Relaxed structures from a DFT study of these cases:
- a 2-atom Al cluster on monolayer WS2
- a single Al adatom on monolayer WS2
- a 3-atom Al cluster on monolayer WS2
- a 4-atom Al cluster on monolayer WS2
- a 5-atom Al cluster on monolayer WS2
- a 6-atom Al cluster on monolayer WS2

They can include metastable forms and reference structures, such as a clean host or a free molecule. Learned potentials proposed many of the starting structures, and made any amorphous part.

A slab (AlS32W16, net moment 1 μB), relaxed in r2SCAN+rVV10:
49
Lattice="12.6804 0 0 6.3402 10.9816 0 0 0 21.6" pbc="T T F"
S 1.586 0.915 2.016
S 4.755 0.909 1.993
S 7.926 0.912 1.989
S 11.106 0.917 2.011
S 3.165 3.664 1.993
S 6.341 3.661 2.005
S 9.519 3.661 2.005
S 12.672 3.66 1.979
S 4.753 6.409 1.989
S 7.93 6.413 2.005
S 11.098 6.407 2.002
S 14.26 6.401 1.994
S 9.507 9.144 1.978
S 12.674 9.149 1.994
S 6.347 9.16 2.011
S 15.855 9.154 2.002
W 0.001 0.001 3.581
W 9.501 0.006 3.558
W 4.744 2.739 3.555
W 7.929 2.734 3.56
W 11.116 2.755 3.57
W 14.239 2.775 3.553
W 6.332 5.5 3.559
W 9.515 5.494 3.565
W 12.679 5.478 3.561
W 15.849 5.494 3.554
W 4.756 8.225 3.557
W 7.945 8.25 3.57
W 11.083 8.241 3.561
W 14.256 8.231 3.554
W 9.523 10.943 3.553
W 12.682 10.979 3.554
S 4.76 0.908 5.114
S 7.917 0.912 5.127
S 11.085 0.927 5.146
S 3.166 3.668 5.114
S 6.337 3.659 5.11
S 9.511 3.664 5.125
S 4.749 6.4 5.127
S 7.928 6.405 5.125
S 11.1 6.409 5.125
S 14.264 6.405 5.117
S 6.345 9.136 5.146
S 15.842 9.147 5.114
S 12.679 9.15 5.117
S 1.61 0.929 5.15
S 12.68 3.665 5.153
S 9.514 9.149 5.154
Al 0.179 0.097 6.996

A slab (AlS32W16, net moment 1 μB), relaxed in r2SCAN+rVV10:
49
Lattice="12.6804 0 0 6.3402 10.9816 0 0 0 21.6" pbc="T T F"
S 1.581 0.91 1.99
S 4.753 0.914 1.991
S 7.931 0.917 1.999
S 11.1 0.922 2.005
S 3.171 3.654 1.99
S 6.34 3.656 1.99
S 9.52 3.662 2.011
S 12.677 3.66 2.014
S 4.753 6.404 2
S 7.932 6.405 2.003
S 11.09 6.412 1.977
S 14.259 6.407 1.994
S 9.511 9.15 1.998
S 12.677 9.149 1.992
S 6.341 9.156 2.002
S 15.849 9.154 1.993
W 0.005 0.007 3.57
W 3.17 0.001 3.559
W 1.602 2.724 3.553
W 4.756 2.743 3.555
W 7.915 2.749 3.556
W 11.095 2.739 3.58
W 6.34 5.482 3.559
W 9.538 5.505 3.567
W 12.65 5.52 3.554
W 15.844 5.481 3.556
W 7.927 8.239 3.562
W 11.096 8.229 3.561
W 14.263 8.239 3.556
W 17.432 8.238 3.56
W 12.675 10.978 3.555
W 15.856 10.977 3.561
S 1.593 0.912 5.138
S 4.756 0.915 5.12
S 7.918 0.912 5.118
S 11.098 0.9 5.148
S 3.176 3.654 5.12
S 6.332 3.657 5.126
S 9.499 3.674 5.148
S 4.751 6.402 5.117
S 7.927 6.409 5.122
S 14.26 6.411 5.115
S 6.342 9.146 5.128
S 15.845 9.145 5.127
S 9.513 9.152 5.123
S 12.681 9.152 5.121
S 12.696 3.673 5.155
S 11.097 6.414 5.153
Al 11.222 2.997 7.021

A slab (AlS32W16, net moment 1 μB), relaxed in r2SCAN+rVV10:
49
Lattice="12.6804 0 0 6.3402 10.9816 0 0 0 21.6" pbc="T T F"
S 1.582 0.911 1.998
S 4.752 0.919 1.99
S 7.924 0.915 2
S 11.098 0.915 1.999
S 3.169 3.662 1.992
S 6.336 3.662 1.991
S 9.513 3.667 2
S 12.679 3.663 1.996
S 4.757 6.411 1.996
S 7.929 6.41 2.012
S 11.102 6.402 1.973
S 14.263 6.406 1.996
S 6.345 9.149 2.001
S 9.509 9.146 2.012
S 12.678 9.145 1.999
S 15.852 9.149 1.998
W 3.173 0.015 3.554
W 6.33 0.003 3.559
W 9.511 -0.001 3.562
W 4.753 2.747 3.556
W 11.098 2.746 3.56
W 14.265 2.749 3.558
W 7.917 2.751 3.558
W 6.328 5.482 3.554
W 9.546 5.509 3.56
W 12.673 5.495 3.56
W 15.848 5.489 3.558
W 4.758 8.238 3.566
W 7.917 8.24 3.577
W 11.099 8.196 3.559
W 14.267 8.233 3.56
W 6.339 10.978 3.566
S 1.586 0.922 5.125
S 4.755 0.924 5.124
S 7.921 0.917 5.119
S 11.092 0.92 5.128
S 3.17 3.661 5.121
S 6.332 3.657 5.124
S 9.515 3.664 5.118
S 12.681 3.662 5.123
S 4.75 6.402 5.127
S 7.931 6.391 5.149
S 14.265 6.404 5.122
S 12.68 9.145 5.118
S 6.33 9.157 5.146
S 9.528 9.154 5.15
S 15.845 9.151 5.128
S 11.102 6.403 5.156
Al 8.208 8.077 7.027

A slab (AlS32W16, net moment 0.5 μB), relaxed in PBEsol:
49
Lattice="12.5852 0 0 6.2926 10.8991 0 0 0 21.4378" pbc="T T F"
S 11.015 6.356 1.942
S 1.567 0.903 1.966
S 4.715 0.91 1.957
S 7.866 0.908 1.968
S 11.017 0.908 1.966
S 3.145 3.634 1.957
S 6.288 3.636 1.957
S 9.444 3.641 1.967
S 12.583 3.638 1.963
S 4.721 6.365 1.966
S 7.871 6.366 1.983
S 14.153 6.357 1.963
S 6.302 9.078 1.977
S 9.434 9.074 1.983
S 12.581 9.074 1.967
S 15.734 9.079 1.966
W 3.148 0.015 3.527
W 6.283 0.001 3.529
W 4.718 2.726 3.525
W 7.86 2.733 3.529
W 11.016 2.726 3.532
W 14.159 2.729 3.529
W 6.28 5.441 3.528
W 15.728 5.446 3.529
W 9.474 5.466 3.536
W 12.575 5.455 3.534
W 11.015 8.136 3.536
W 4.721 8.176 3.541
W 14.159 8.17 3.532
W 6.292 10.897 3.541
W 15.735 10.897 3.534
W 7.862 8.177 3.561
S 1.575 0.918 5.104
S 4.72 0.919 5.099
S 7.863 0.91 5.093
S 11.007 0.916 5.106
S 3.147 3.632 5.096
S 6.284 3.627 5.099
S 9.445 3.634 5.096
S 12.586 3.635 5.1
S 7.869 6.327 5.127
S 4.711 6.351 5.104
S 11.018 6.354 5.137
S 14.157 6.356 5.1
S 6.276 9.092 5.131
S 9.467 9.095 5.127
S 12.588 9.077 5.096
S 15.723 9.083 5.106
Al 8.042 8.072 6.943

A slab (AlS32W16, net moment 0.7 μB), relaxed in rev-vdW-DF2:
49
Lattice="12.6932 0 0 6.3466 10.9926 0 0 0 21.6218" pbc="T T F"
S 1.582 0.912 1.988
S 4.756 0.921 1.981
S 7.933 0.917 1.991
S 11.109 0.916 1.989
S 3.173 3.664 1.983
S 6.341 3.665 1.981
S 9.524 3.67 1.991
S 12.692 3.667 1.988
S 4.761 6.419 1.987
S 7.937 6.417 2.001
S 11.112 6.41 1.962
S 14.277 6.412 1.988
S 6.351 9.158 1.992
S 9.518 9.155 2.001
S 12.69 9.154 1.99
S 15.868 9.158 1.989
W 3.174 0.015 3.557
W 6.337 0.001 3.561
W 4.758 2.749 3.561
W 11.11 2.749 3.564
W 1.588 2.751 3.562
W 7.927 2.756 3.562
W 3.172 5.494 3.562
W 6.334 5.488 3.557
W 9.557 5.513 3.563
W 12.683 5.502 3.565
W 4.763 8.246 3.57
W 7.926 8.249 3.581
W 11.111 8.204 3.564
W 14.281 8.241 3.564
W 6.347 10.989 3.569
W 15.869 10.991 3.565
S 1.588 0.922 5.143
S 4.759 0.924 5.14
S 7.93 0.918 5.135
S 11.104 0.921 5.145
S 3.173 3.664 5.139
S 6.339 3.661 5.141
S 9.526 3.668 5.136
S 12.694 3.666 5.14
S 4.755 6.408 5.144
S 14.279 6.411 5.14
S 12.694 9.154 5.136
S 15.86 9.16 5.145
S 7.938 6.39 5.159
S 11.112 6.409 5.175
S 6.334 9.168 5.163
S 9.541 9.167 5.159
Al 8.184 8.101 7.085

A slab (Al2S32W16, net moment 2 μB), relaxed in r2SCAN+rVV10:
50
Lattice="12.6804 0 0 6.3402 10.9816 0 0 0 21.6" pbc="T T F"
S 1.588 0.92 1.997
S 4.754 0.917 2.001
S 7.925 0.917 2.001
S 11.093 0.92 1.997
S 3.168 3.66 2.006
S 6.34 3.661 1.998
S 9.513 3.66 2.006
S 12.681 3.658 2.007
S 4.748 6.396 1.991
S 7.933 6.396 1.989
S 11.094 6.399 2.005
S 14.268 6.399 2.006
S 12.68 9.149 2
S 6.341 9.158 1.992
S 9.521 9.156 1.984
S 15.839 9.157 1.982
W 7.939 8.232 3.534
W 17.421 8.237 3.533
W 6.34 -0.001 3.562
W 12.68 0.015 3.56
W 1.585 2.742 3.569
W 4.754 2.747 3.565
W 7.926 2.746 3.564
W 11.097 2.741 3.57
W 3.17 5.484 3.572
W 6.343 5.498 3.552
W 9.509 5.486 3.571
W 12.681 5.488 3.569
W 11.092 8.236 3.562
W 14.268 8.236 3.561
W 9.506 10.978 3.562
W 15.854 10.978 3.561
S 1.584 0.909 5.133
S 4.755 0.912 5.126
S 7.926 0.912 5.125
S 11.095 0.909 5.133
S 3.171 3.655 5.134
S 6.341 3.668 5.123
S 9.509 3.655 5.133
S 12.681 3.658 5.135
S 4.763 6.432 5.131
S 7.918 6.429 5.135
S 11.096 6.408 5.13
S 14.264 6.408 5.13
S 6.339 9.145 5.13
S 9.502 9.148 5.122
S 15.857 9.149 5.121
S 12.68 9.15 5.124
Al 6.302 6.391 7.315
Al 6.379 9.108 7.547

A slab (Al2S32W16, net moment 2 μB), relaxed in r2SCAN+rVV10:
50
Lattice="12.6804 0 0 6.3402 10.9816 0 0 0 21.6" pbc="T T F"
S 1.581 0.906 1.996
S 4.765 0.908 1.982
S 7.927 0.911 2.004
S 11.098 0.909 2.005
S 3.178 3.666 1.994
S 6.346 3.663 1.994
S 9.507 3.66 2.001
S 12.665 3.669 1.977
S 4.758 6.411 2.001
S 7.923 6.408 2.006
S 11.094 6.408 2
S 14.266 6.409 1.997
S 6.338 9.15 2.006
S 15.854 9.149 2.007
S 9.511 9.15 1.998
S 12.684 9.151 2.004
W 4.765 2.724 3.546
W 14.246 2.758 3.529
W 3.189 0.006 3.551
W 6.337 0 3.565
W 7.924 2.744 3.563
W 11.098 2.748 3.56
W 6.335 5.489 3.566
W 9.51 5.49 3.564
W 12.682 5.487 3.559
W 15.851 5.503 3.56
W 4.756 8.234 3.571
W 7.924 8.24 3.568
W 11.096 8.237 3.563
W 14.267 8.232 3.567
W 6.337 10.972 3.57
W 15.851 10.979 3.569
S 1.594 0.945 5.118
S 4.75 0.923 5.141
S 7.925 0.915 5.129
S 11.095 0.919 5.13
S 3.158 3.648 5.123
S 6.333 3.654 5.124
S 9.511 3.659 5.124
S 12.682 3.661 5.119
S 4.753 6.401 5.134
S 7.925 6.404 5.128
S 11.097 6.405 5.125
S 14.264 6.4 5.131
S 6.342 9.148 5.137
S 12.68 9.149 5.129
S 9.514 9.161 5.124
S 15.85 9.15 5.134
Al 2.62 0.902 7.45
Al 3.277 3.547 7.57

A slab (Al2S32W16, net moment 2 μB), relaxed in PBEsol:
50
Lattice="12.5852 0 0 6.2926 10.8991 0 0 0 21.4378" pbc="T T F"
S 15.719 9.089 1.95
S 1.576 0.912 1.965
S 4.719 0.911 1.973
S 7.866 0.911 1.973
S 11.009 0.912 1.964
S 3.145 3.632 1.977
S 6.293 3.634 1.97
S 9.44 3.632 1.976
S 12.586 3.629 1.975
S 4.712 6.347 1.958
S 7.874 6.347 1.956
S 11.01 6.351 1.974
S 14.161 6.351 1.974
S 6.293 9.091 1.954
S 9.45 9.089 1.951
S 12.585 9.081 1.971
W 6.293 -0.001 3.537
W 12.585 0.012 3.531
W 1.572 2.72 3.543
W 4.719 2.728 3.542
W 7.866 2.728 3.542
W 11.014 2.72 3.542
W 3.146 5.443 3.545
W 9.438 5.444 3.544
W 12.585 5.446 3.541
W 6.295 5.458 3.526
W 7.879 8.172 3.503
W 11.008 8.175 3.535
W 14.162 8.175 3.535
W 17.291 8.176 3.503
W 9.433 10.894 3.535
W 15.736 10.894 3.535
S 1.571 0.898 5.112
S 4.718 0.905 5.105
S 7.867 0.905 5.105
S 11.014 0.898 5.112
S 3.145 3.627 5.113
S 6.293 3.648 5.109
S 9.441 3.627 5.112
S 12.585 3.631 5.112
S 4.722 6.387 5.107
S 7.863 6.386 5.11
S 11.015 6.36 5.107
S 14.156 6.36 5.107
S 6.292 9.069 5.095
S 9.426 9.079 5.101
S 12.585 9.081 5.102
S 15.743 9.08 5.1
Al 6.271 6.281 7.223
Al 6.333 9.013 7.513

A slab (Al2S32W16, net moment 2 μB), relaxed in rev-vdW-DF2:
50
Lattice="12.6932 0 0 6.3466 10.9926 0 0 0 21.6218" pbc="T T F"
S 1.588 0.92 1.987
S 4.76 0.917 1.993
S 7.933 0.918 1.993
S 11.105 0.919 1.986
S 3.171 3.664 1.997
S 6.347 3.664 1.989
S 9.521 3.665 1.997
S 12.695 3.662 1.997
S 4.752 6.402 1.98
S 7.942 6.402 1.978
S 11.105 6.406 1.997
S 14.282 6.407 1.997
S 6.348 9.17 1.982
S 9.53 9.165 1.975
S 12.693 9.158 1.993
S 15.855 9.166 1.974
W 7.948 8.24 3.538
W 17.438 8.245 3.536
W 12.693 0.016 3.564
W 1.586 2.744 3.573
W 4.759 2.75 3.569
W 7.934 2.75 3.569
W 11.108 2.744 3.57
W 3.173 5.49 3.575
W 6.349 5.505 3.555
W 9.519 5.491 3.574
W 12.693 5.492 3.573
W 11.103 8.245 3.567
W 14.284 8.245 3.567
W 9.514 10.988 3.564
W 12.693 10.991 3.567
W 15.871 10.987 3.565
S 4.758 0.913 5.143
S 7.935 0.913 5.143
S 11.106 0.911 5.149
S 6.346 3.674 5.14
S 9.521 3.659 5.149
S 4.764 6.438 5.145
S 7.929 6.436 5.149
S 11.108 6.414 5.148
S 14.279 6.414 5.148
S 6.346 9.152 5.138
S 9.51 9.158 5.141
S 12.693 9.16 5.142
S 15.876 9.158 5.141
S 1.587 0.909 5.15
S 3.174 3.659 5.151
S 12.692 3.661 5.15
Al 6.311 6.332 7.364
Al 6.379 9.126 7.599

A slab (Al3S32W16, net moment 1 μB), relaxed in r2SCAN+rVV10:
51
Lattice="12.6804 0 0 6.3402 10.9816 0 0 0 21.6" pbc="T T F"
S 1.585 0.92 2.009
S 4.754 0.915 2.003
S 7.927 0.918 2.002
S 11.098 0.915 2.009
S 3.166 3.661 2.008
S 6.338 3.659 2.002
S 9.509 3.659 2
S 12.684 3.658 2.004
S 4.75 6.403 2.003
S 7.913 6.397 1.977
S 11.097 6.397 2
S 14.266 6.404 2.001
S 6.338 9.154 2.001
S 9.506 9.156 2.001
S 12.697 9.162 1.974
S 15.854 9.153 2.001
W 9.482 5.497 3.549
W 7.915 8.206 3.546
W 11.126 8.252 3.534
W 0.003 -0.001 3.571
W 3.168 0.012 3.567
W 9.509 -0.001 3.566
W 4.754 2.745 3.564
W 7.923 2.745 3.564
W 11.097 2.749 3.567
W 14.263 2.746 3.573
W 6.34 5.49 3.561
W 12.688 5.48 3.565
W 15.848 5.49 3.568
W 4.754 8.233 3.563
W 14.26 8.241 3.557
W 12.682 10.975 3.56
S 1.585 0.916 5.135
S 4.759 0.916 5.129
S 7.924 0.915 5.126
S 11.094 0.917 5.128
S 3.174 3.661 5.132
S 6.339 3.662 5.125
S 9.509 3.671 5.122
S 12.676 3.662 5.137
S 4.756 6.405 5.126
S 7.921 6.404 5.134
S 11.095 6.426 5.116
S 14.263 6.411 5.13
S 6.348 9.14 5.121
S 9.528 9.134 5.112
S 15.849 9.148 5.125
S 12.683 9.151 5.126
Al 11.074 6.476 7.538
Al 9.836 8.816 7.503
Al 10.847 7.954 9.642

A slab (Al3S32W16, net moment 1 μB), relaxed in r2SCAN+rVV10:
51
Lattice="12.6804 0 0 6.3402 10.9816 0 0 0 21.6" pbc="T T F"
S 1.586 0.916 2.001
S 4.755 0.92 1.99
S 7.928 0.916 2.001
S 11.095 0.909 2.004
S 3.169 3.663 1.996
S 6.342 3.662 1.996
S 9.509 3.661 1.998
S 12.683 3.662 1.999
S 4.755 6.407 1.999
S 7.923 6.407 1.997
S 11.097 6.404 1.992
S 14.266 6.406 1.997
S 6.341 9.145 2.002
S 15.852 9.148 2.003
S 9.511 9.154 2.007
S 12.681 9.153 2.005
W 3.182 0.013 3.56
W 6.327 0.012 3.558
W 1.587 2.747 3.562
W 4.754 2.748 3.556
W 7.922 2.747 3.562
W 11.095 2.745 3.559
W 3.17 5.489 3.56
W 6.338 5.489 3.56
W 9.508 5.493 3.558
W 12.681 5.493 3.561
W 4.755 8.233 3.566
W 7.921 8.226 3.56
W 11.096 8.227 3.559
W 14.268 8.226 3.558
W 6.343 10.976 3.564
W 15.847 10.976 3.567
S 1.586 0.918 5.125
S 4.756 0.923 5.134
S 7.922 0.919 5.125
S 11.097 0.916 5.122
S 3.172 3.661 5.124
S 6.338 3.661 5.122
S 9.513 3.661 5.121
S 12.68 3.66 5.123
S 4.755 6.401 5.124
S 7.923 6.399 5.127
S 11.094 6.4 5.127
S 14.269 6.4 5.129
S 6.34 9.149 5.128
S 15.851 9.147 5.128
S 9.522 9.164 5.14
S 12.671 9.164 5.138
Al 11.099 9.047 7.111
Al 9.833 9.042 9.308
Al 12.354 9.06 9.314

A slab (Al3S32W16, net moment 1 μB), relaxed in r2SCAN+rVV10:
51
Lattice="12.6804 0 0 6.3402 10.9816 0 0 0 21.6" pbc="T T F"
S 1.589 0.917 2.003
S 4.76 0.918 2.001
S 7.923 0.918 1.998
S 11.094 0.916 1.999
S 3.175 3.662 2
S 6.339 3.66 2.001
S 9.507 3.661 1.996
S 12.68 3.657 1.997
S 4.758 6.404 1.998
S 7.924 6.404 1.997
S 11.093 6.408 1.989
S 14.266 6.405 2.008
S 6.341 9.15 2.001
S 9.51 9.152 2.002
S 12.677 9.152 2.001
S 15.853 9.154 1.995
W -0.001 0 3.56
W 3.175 0.002 3.564
W 6.34 0.004 3.556
W 9.506 0 3.56
W 1.588 2.749 3.563
W 4.756 2.746 3.565
W 7.924 2.747 3.562
W 11.091 2.747 3.56
W 3.181 5.485 3.558
W 6.34 5.49 3.563
W 9.511 5.491 3.552
W 12.663 5.491 3.557
W 7.925 8.231 3.562
W 11.096 8.224 3.563
W 14.266 8.245 3.56
W 17.432 8.233 3.561
S 1.585 0.916 5.122
S 4.757 0.916 5.128
S 7.926 0.917 5.124
S 11.095 0.916 5.121
S 3.172 3.658 5.13
S 6.342 3.661 5.125
S 9.511 3.665 5.123
S 12.678 3.659 5.123
S 4.759 6.407 5.127
S 7.93 6.404 5.124
S 11.113 6.415 5.147
S 14.243 6.413 5.131
S 12.678 9.123 5.15
S 6.34 9.151 5.121
S 9.508 9.15 5.124
S 15.854 9.155 5.126
Al 13.09 7.426 7.126
Al 14.403 6.441 9.123
Al 12.636 8.149 9.529

A slab (Al3S32W16, net moment 1 μB), relaxed in r2SCAN+rVV10:
51
Lattice="12.6804 0 0 6.3402 10.9816 0 0 0 21.6" pbc="T T F"
S 1.588 0.922 1.997
S 4.753 0.914 2.007
S 7.924 0.914 2.005
S 11.092 0.92 1.999
S 6.339 3.641 1.983
S 3.168 3.661 2.006
S 9.513 3.655 1.999
S 12.681 3.661 2.011
S 4.752 6.404 1.996
S 7.934 6.404 1.988
S 11.102 6.405 1.997
S 14.265 6.404 2.006
S 6.343 9.159 1.988
S 9.523 9.158 1.993
S 12.679 9.15 2.006
S 15.832 9.16 1.983
W 6.351 5.465 3.537
W 7.933 8.24 3.545
W 17.418 8.258 3.537
W 3.164 0 3.566
W 12.683 0.012 3.556
W 1.587 2.742 3.572
W 4.758 2.747 3.567
W 11.093 2.744 3.57
W 7.921 2.751 3.563
W 9.522 5.487 3.556
W 12.679 5.494 3.572
W 15.845 5.487 3.569
W 11.093 8.231 3.566
W 14.268 8.237 3.567
W 12.678 10.98 3.568
W 15.853 10.976 3.563
S 1.581 0.909 5.136
S 4.753 0.915 5.13
S 7.927 0.916 5.127
S 11.098 0.91 5.132
S 3.172 3.66 5.135
S 6.339 3.66 5.13
S 9.508 3.665 5.132
S 12.679 3.66 5.134
S 4.783 6.422 5.107
S 7.912 6.412 5.117
S 11.088 6.405 5.136
S 14.266 6.408 5.135
S 6.339 9.137 5.116
S 9.507 9.149 5.13
S 12.679 9.149 5.13
S 15.849 9.151 5.131
Al 5.27 6.704 7.501
Al 7.909 6.641 7.565
Al 6.539 9.018 7.563

A slab (Al3S32W16, net moment 1 μB), relaxed in r2SCAN+rVV10:
51
Lattice="12.6804 0 0 6.3402 10.9816 0 0 0 21.6" pbc="T T F"
S 1.577 0.918 2.001
S 4.733 0.931 1.975
S 7.948 0.928 1.976
S 11.102 0.915 2.004
S 3.164 3.663 2.001
S 6.339 3.67 1.994
S 9.514 3.666 2.004
S 12.678 3.659 2.012
S 4.756 6.406 2.007
S 7.928 6.408 2.01
S 11.094 6.396 2.001
S 14.265 6.399 2.001
S 9.505 9.149 1.998
S 12.684 9.124 1.975
S 15.857 9.146 1.994
S 6.344 9.153 2.009
W 6.339 -0.001 3.487
W 0.002 0.001 3.573
W 3.162 0.004 3.557
W 1.588 2.743 3.571
W 11.09 2.742 3.571
W 4.757 2.755 3.559
W 7.92 2.756 3.557
W 3.169 5.49 3.568
W 6.343 5.49 3.57
W 9.512 5.492 3.573
W 12.679 5.495 3.572
W 4.756 8.239 3.569
W 7.927 8.237 3.572
W 11.095 8.227 3.556
W 14.275 8.233 3.559
W 15.856 10.971 3.558
S 1.592 0.915 5.137
S 4.784 0.896 5.106
S 7.885 0.892 5.1
S 11.09 0.911 5.134
S 3.173 3.659 5.133
S 6.34 3.658 5.135
S 9.504 3.657 5.134
S 12.679 3.659 5.135
S 4.754 6.406 5.133
S 7.926 6.406 5.137
S 11.098 6.412 5.137
S 14.266 6.409 5.134
S 6.34 9.152 5.137
S 9.519 9.156 5.131
S 12.678 9.186 5.106
S 15.848 9.152 5.135
Al 7.506 0.679 7.539
Al 4.81 0.707 7.583
Al 12.526 9.312 7.585

A slab (Al3S32W16, net moment 1 μB), relaxed in r2SCAN+rVV10:
51
Lattice="12.6804 0 0 6.3402 10.9816 0 0 0 21.6" pbc="T T F"
S 1.583 0.918 2.006
S 4.753 0.915 2
S 7.927 0.918 2.001
S 11.098 0.915 2.008
S 3.165 3.66 2.007
S 6.338 3.658 2.001
S 9.508 3.658 1.998
S 12.683 3.657 2.002
S 4.75 6.404 2.002
S 7.913 6.397 1.978
S 11.097 6.398 1.999
S 14.265 6.403 2
S 6.337 9.152 1.999
S 9.505 9.156 2
S 12.696 9.162 1.972
S 15.854 9.152 2
W 9.483 5.496 3.549
W 7.915 8.208 3.547
W 11.128 8.254 3.534
W 3.17 0.013 3.566
W 9.51 -0.001 3.566
W 4.754 2.744 3.565
W 7.924 2.747 3.564
W 14.263 2.745 3.573
W 11.097 2.752 3.567
W 6.34 5.491 3.562
W 12.69 5.482 3.565
W 15.848 5.491 3.567
W 4.755 8.234 3.564
W 14.261 8.242 3.558
W 6.346 10.98 3.57
W 12.683 10.975 3.56
S 1.584 0.914 5.138
S 4.758 0.914 5.132
S 7.924 0.915 5.128
S 11.094 0.916 5.129
S 3.171 3.66 5.133
S 6.338 3.661 5.127
S 9.507 3.671 5.127
S 12.676 3.662 5.138
S 4.755 6.405 5.128
S 7.921 6.404 5.135
S 11.095 6.426 5.114
S 14.262 6.41 5.132
S 6.347 9.14 5.126
S 9.528 9.137 5.109
S 15.849 9.149 5.127
S 12.684 9.153 5.127
Al 11.054 6.519 7.534
Al 9.78 8.854 7.516
Al 10.67 7.877 9.68

A slab (Al3S32W16, net moment 1 μB), relaxed in PBEsol:
51
Lattice="12.5852 0 0 6.2926 10.8991 0 0 0 21.4378" pbc="T T F"
S 7.87 6.352 1.943
S 6.29 9.09 1.943
S 1.58 0.918 1.963
S 4.719 0.909 1.981
S 7.862 0.906 1.975
S 11.006 0.914 1.962
S 3.145 3.637 1.985
S 6.288 3.615 1.958
S 9.441 3.625 1.962
S 12.588 3.635 1.981
S 4.711 6.353 1.973
S 11.024 6.359 1.963
S 14.161 6.354 1.985
S 9.459 9.094 1.955
S 12.586 9.082 1.981
S 15.714 9.088 1.958
W 3.137 0 3.539
W 6.291 -0.001 3.546
W 12.589 0.008 3.517
W 1.574 2.72 3.549
W 4.721 2.727 3.547
W 7.864 2.729 3.535
W 11.009 2.723 3.539
W 6.307 5.434 3.514
W 9.448 5.448 3.516
W 12.581 5.452 3.549
W 7.869 8.176 3.498
W 11.007 8.166 3.539
W 14.16 8.175 3.547
W 17.299 8.195 3.514
W 15.734 10.895 3.535
W 15.726 5.447 3.555
S 1.562 0.892 5.112
S 4.713 0.905 5.11
S 7.872 0.912 5.106
S 11.02 0.901 5.103
S 3.146 3.626 5.12
S 6.297 3.638 5.107
S 9.436 3.644 5.103
S 12.579 3.629 5.112
S 4.758 6.38 5.091
S 7.857 6.382 5.091
S 10.992 6.356 5.112
S 14.152 6.361 5.12
S 6.309 9.063 5.091
S 9.419 9.071 5.108
S 12.579 9.079 5.11
S 15.738 9.084 5.107
Al 5.541 6.833 7.401
Al 8.135 6.697 7.501
Al 6.724 9.145 7.501

A slab (Al3S32W16, net moment 1 μB), relaxed in rev-vdW-DF2:
51
Lattice="12.6932 0 0 6.3466 10.9926 0 0 0 21.6218" pbc="T T F"
S 1.591 0.924 1.986
S 4.759 0.915 2
S 7.931 0.915 1.997
S 11.102 0.922 1.987
S 6.345 3.646 1.976
S 3.171 3.666 2
S 9.523 3.657 1.987
S 12.695 3.665 2.002
S 4.756 6.41 1.99
S 7.939 6.411 1.973
S 11.116 6.412 1.986
S 14.28 6.41 2
S 6.349 9.166 1.973
S 9.532 9.168 1.985
S 12.692 9.16 2
S 15.849 9.168 1.976
W 6.36 5.474 3.543
W 7.936 8.246 3.546
W 17.44 8.267 3.543
W 3.165 0.002 3.57
W 6.345 -0.001 3.574
W 12.697 0.011 3.553
W 1.588 2.744 3.576
W 11.104 2.747 3.572
W 4.762 2.75 3.573
W 7.93 2.753 3.566
W 9.531 5.494 3.552
W 12.691 5.5 3.576
W 15.86 5.493 3.575
W 11.104 8.236 3.57
W 14.282 8.245 3.573
W 15.869 10.987 3.566
S 4.756 0.915 5.148
S 7.938 0.918 5.145
S 11.112 0.91 5.145
S 6.347 3.664 5.147
S 9.518 3.672 5.145
S 4.792 6.431 5.126
S 7.921 6.422 5.131
S 6.348 9.145 5.131
S 9.512 9.156 5.148
S 12.691 9.157 5.148
S 15.867 9.161 5.147
S 1.579 0.907 5.151
S 3.175 3.662 5.154
S 12.691 3.663 5.151
S 11.095 6.41 5.151
S 14.279 6.415 5.154
Al 5.385 6.774 7.537
Al 8.034 6.648 7.622
Al 6.602 9.129 7.622

A slab (Al3S32W16, net moment 1 μB), relaxed in PBEsol:
51
Lattice="12.5852 0 0 6.2926 10.8991 0 0 0 21.4378" pbc="T T F"
S 7.853 6.355 1.939
S 1.575 0.91 1.978
S 4.716 0.907 1.971
S 7.866 0.911 1.972
S 11.016 0.911 1.98
S 3.141 3.63 1.97
S 6.292 3.631 1.967
S 9.443 3.625 1.962
S 12.585 3.62 1.955
S 4.718 6.357 1.966
S 11.006 6.361 1.964
S 14.168 6.363 1.953
S 6.293 9.086 1.973
S 9.438 9.082 1.984
S 12.587 9.088 1.956
S 15.732 9.086 1.972
W 0.007 0.002 3.546
W 3.149 0.013 3.544
W 9.437 0.003 3.541
W 4.717 2.725 3.536
W 7.867 2.728 3.534
W 11.018 2.739 3.542
W 14.152 2.728 3.54
W 12.598 5.435 3.509
W 15.729 5.45 3.533
W 6.298 5.451 3.529
W 9.408 5.452 3.515
W 7.858 8.14 3.53
W 4.719 8.172 3.536
W 11.034 8.182 3.529
W 14.152 8.176 3.532
W 12.585 10.897 3.537
S 1.572 0.918 5.114
S 4.726 0.915 5.108
S 7.864 0.912 5.105
S 11.011 0.913 5.108
S 3.147 3.637 5.104
S 6.292 3.635 5.101
S 9.445 3.657 5.117
S 12.576 3.657 5.117
S 7.874 6.347 5.117
S 11.011 6.33 5.107
S 4.719 6.355 5.1
S 14.15 6.353 5.096
S 6.295 9.072 5.103
S 9.441 9.065 5.104
S 12.594 9.087 5.111
S 15.729 9.078 5.101
Al 10.753 5.411 7.33
Al 9.918 7.935 7.261
Al 9.084 6.458 9.124
